Relaxed structures: I4/mmm La2O2Te(101) on Cmc21 Cs2S3(110)

4 cells of La2O2Te(101) on 2 of Cs2S3(110), with [010] along [001]; the film is strained by −2.4% and −2.9% in the plane and +1.8% along its normal. The learned potential PET-MAD placed the film on the substrate, for up to three pairs of terminations. DFT then relaxed up to 6 Å on each side of the interface, with the rest of the substrate held and the rest of the film rigid, and the same atoms of each slab alone.

The interface (24 Cs, 40 La, 40 O, 36 S and 20 Te atoms), relaxed in r2SCAN+rVV10:
160
Lattice="0 7.9851 0 -13.3714 0 0 0 0 51.84" pbc="T T F"
S -9.717 6.792 6.813
S -3.032 6.792 6.813
Cs -13.045 7.778 6.77
Cs -6.359 7.778 6.77
S -10.871 5.604 8.059
S -4.185 5.604 8.059
Cs -9.907 1.892 8.624
Cs -3.222 1.892 8.624
S -13.249 2.611 9.016
S -6.563 2.611 9.016
S -11.406 6.726 9.733
S -4.72 6.726 9.733
Cs -8.052 5.738 9.89
Cs -1.366 5.738 9.89
S -7.179 1.475 10.653
S -0.494 1.475 10.653
S -8.521 2.646 11.747
S -1.835 2.646 11.747
Cs -11.863 3.948 12.045
Cs -5.177 3.948 12.045
Cs -10.652 7.94 12.893
Cs -3.966 7.94 12.893
S -7.308 6.638 13.192
S -0.622 6.638 13.192
S -8.637 5.485 14.304
S -1.951 5.485 14.304
Cs -7.682 1.725 14.973
Cs -0.997 1.725 14.973
S -11.001 2.646 15.288
S -4.315 2.646 15.288
S -9.228 6.638 15.934
S -2.543 6.638 15.934
Cs -12.546 5.717 16.249
Cs -5.861 5.717 16.249
S -11.592 1.493 16.917
S -4.906 1.493 16.917
S -12.921 2.646 18.03
S -6.235 2.646 18.03
Cs -9.577 3.948 18.328
Cs -2.892 3.948 18.328
Cs -8.366 7.94 19.176
Cs -1.68 7.94 19.176
S -5.002 6.7 19.457
S -11.667 6.618 19.552
S -6.309 5.449 20.517
S -13.041 5.481 20.65
Cs -12.214 1.722 21.291
Cs -5.564 1.8 21.34
S -2.148 2.82 21.437
S -8.911 2.771 21.58
S -6.977 6.529 22.164
S -0.265 6.65 22.269
Cs -3.606 6.003 22.502
Cs -10.321 5.83 22.693
S -9.179 1.196 22.9
S -2.662 1.761 23.133
S -10.647 1.656 24.331
S -3.959 2.965 24.256
Cs -0.508 3.933 24.716
Cs -7.408 3.45 24.828
O -11.972 5.41 26.836
La -11.018 7.509 26.78
La -4.217 1.428 26.864
La -10.846 3.422 26.908
La -4.253 5.398 26.879
O -5.391 3.431 27.023
O -5.262 7.408 26.981
O -12.067 1.513 27.06
Te -1.837 7.402 27.945
Te -8.554 5.486 27.966
Te -8.561 1.425 28.096
Te -1.907 3.436 28.148
O -4.937 1.438 29.039
O -11.615 3.467 29.043
O -4.925 5.424 29.019
O -11.621 7.432 28.976
La -12.818 1.457 29.312
La -6.131 3.427 29.322
La -12.79 5.448 29.28
La -6.106 7.428 29.293
La -3.235 1.442 30.713
La -9.915 3.446 30.717
La -3.223 5.432 30.712
La -9.922 7.44 30.69
O -11.117 1.445 31.024
O -4.433 3.44 31.035
O -11.119 5.45 31.017
O -4.427 7.426 31.024
Te -7.441 1.448 32.02
Te -0.755 3.445 32.02
Te -7.441 5.441 32.02
Te -0.755 7.437 32.02
O -3.777 1.446 33.012
O -10.463 3.442 33.012
O -3.777 5.438 33.012
O -10.463 7.435 33.012
La -11.625 1.443 33.375
La -4.939 3.439 33.375
La -11.625 5.436 33.375
La -4.939 7.432 33.375
La -2.06 1.455 34.662
La -8.746 3.452 34.662
La -2.06 5.448 34.662
La -8.746 7.444 34.662
O -9.903 1.447 35.025
O -3.218 3.443 35.025
O -9.903 5.439 35.025
O -3.218 7.436 35.025
Te -6.236 1.448 36.013
Te -12.922 3.445 36.013
Te -6.236 5.441 36.013
Te -12.922 7.437 36.013
O -2.572 1.446 37.004
O -9.258 3.442 37.004
O -2.572 5.438 37.004
O -9.258 7.435 37.004
La -10.42 1.443 37.367
La -3.734 3.439 37.367
La -10.42 5.436 37.367
La -3.734 7.432 37.367
La -0.856 1.455 38.654
La -7.541 3.452 38.654
La -0.856 5.448 38.654
La -7.541 7.444 38.654
O -8.699 1.447 39.017
O -2.013 3.443 39.017
O -8.699 5.439 39.017
O -2.013 7.436 39.017
Te -5.031 1.448 40.005
Te -11.717 3.445 40.005
Te -5.031 5.441 40.005
Te -11.717 7.437 40.005
O -1.368 1.451 40.988
O -8.054 3.447 40.988
O -1.368 5.443 40.988
O -8.054 7.439 40.988
La -9.259 1.449 41.302
La -2.573 3.446 41.302
La -9.259 5.442 41.302
La -2.573 7.438 41.302
La -13.039 1.452 42.687
La -6.353 3.448 42.687
La -13.039 5.444 42.687
La -6.353 7.441 42.687
O -7.552 1.45 42.974
O -0.866 3.446 42.974
O -7.552 5.443 42.974
O -0.866 7.439 42.974
Te -3.948 1.455 43.996
Te -10.634 3.451 43.996
Te -3.948 5.448 43.996
Te -10.634 7.444 43.996
O -0.504 1.45 44.97
O -7.19 3.447 44.97
O -0.504 5.443 44.97
O -7.19 7.439 44.97
La -8.227 1.453 45.109
La -1.542 3.449 45.109
La -8.227 5.445 45.109
La -1.542 7.441 45.109

The strained slab of I4/mmm La2O2Te(101) alone (40 La, 40 O and 20 Te atoms), relaxed in r2SCAN+rVV10:
100
Lattice="0 7.9851 0 -13.3714 0 0 0 0 32" pbc="T T F"
La -4.253 1.447 6.883
La -10.939 3.443 6.883
La -4.253 5.439 6.883
La -10.939 7.435 6.883
O -11.98 1.446 6.993
O -5.294 3.443 6.993
O -11.98 5.439 6.993
O -5.294 7.435 6.993
Te -8.568 1.446 8.031
Te -1.882 3.442 8.031
Te -8.568 5.439 8.031
Te -1.882 7.435 8.031
O -4.944 1.446 9.011
O -11.63 3.442 9.011
O -4.944 5.439 9.011
O -11.63 7.435 9.011
La -12.825 1.446 9.286
La -6.14 3.443 9.286
La -12.825 5.439 9.286
La -6.14 7.435 9.286
La -3.239 1.445 10.692
La -9.925 3.442 10.692
La -3.239 5.438 10.692
La -9.925 7.434 10.692
O -11.132 1.446 11.014
O -4.446 3.442 11.014
O -11.132 5.438 11.014
O -4.446 7.434 11.014
Te -7.452 1.448 12.005
Te -0.767 3.444 12.005
Te -7.452 5.441 12.005
Te -0.767 7.437 12.005
O -3.789 1.445 12.997
O -10.474 3.442 12.997
O -3.789 5.438 12.997
O -10.474 7.434 12.997
La -11.636 1.443 13.36
La -4.95 3.439 13.36
La -11.636 5.435 13.36
La -4.95 7.431 13.36
La -2.072 1.455 14.647
La -8.758 3.451 14.647
La -2.072 5.448 14.647
La -8.758 7.444 14.647
O -9.915 1.446 15.009
O -3.229 3.443 15.009
O -9.915 5.439 15.009
O -3.229 7.435 15.009
Te -6.248 1.448 15.997
Te -12.933 3.444 15.997
Te -6.248 5.441 15.997
Te -12.933 7.437 15.997
O -2.584 1.445 16.989
O -9.269 3.442 16.989
O -2.584 5.438 16.989
O -9.269 7.434 16.989
La -10.431 1.443 17.352
La -3.745 3.439 17.352
La -10.431 5.435 17.352
La -3.745 7.431 17.352
La -0.867 1.455 18.639
La -7.553 3.451 18.639
La -0.867 5.448 18.639
La -7.553 7.444 18.639
O -8.71 1.446 19.002
O -2.024 3.443 19.002
O -8.71 5.439 19.002
O -2.024 7.435 19.002
Te -5.043 1.448 19.989
Te -11.729 3.444 19.989
Te -5.043 5.441 19.989
Te -11.729 7.437 19.989
O -1.38 1.45 20.973
O -8.065 3.447 20.973
O -1.38 5.443 20.973
O -8.065 7.439 20.973
La -9.271 1.449 21.287
La -2.585 3.445 21.287
La -9.271 5.442 21.287
La -2.585 7.438 21.287
La -13.05 1.452 22.672
La -6.364 3.448 22.672
La -13.05 5.444 22.672
La -6.364 7.44 22.672
O -7.563 1.45 22.959
O -0.877 3.446 22.959
O -7.563 5.442 22.959
O -0.877 7.439 22.959
Te -3.959 1.455 23.981
Te -10.645 3.451 23.981
Te -3.959 5.447 23.981
Te -10.645 7.444 23.981
O -0.516 1.45 24.955
O -7.201 3.446 24.955
O -0.516 5.443 24.955
O -7.201 7.439 24.955
La -8.239 1.452 25.094
La -1.553 3.449 25.094
La -8.239 5.445 25.094
La -1.553 7.441 25.094
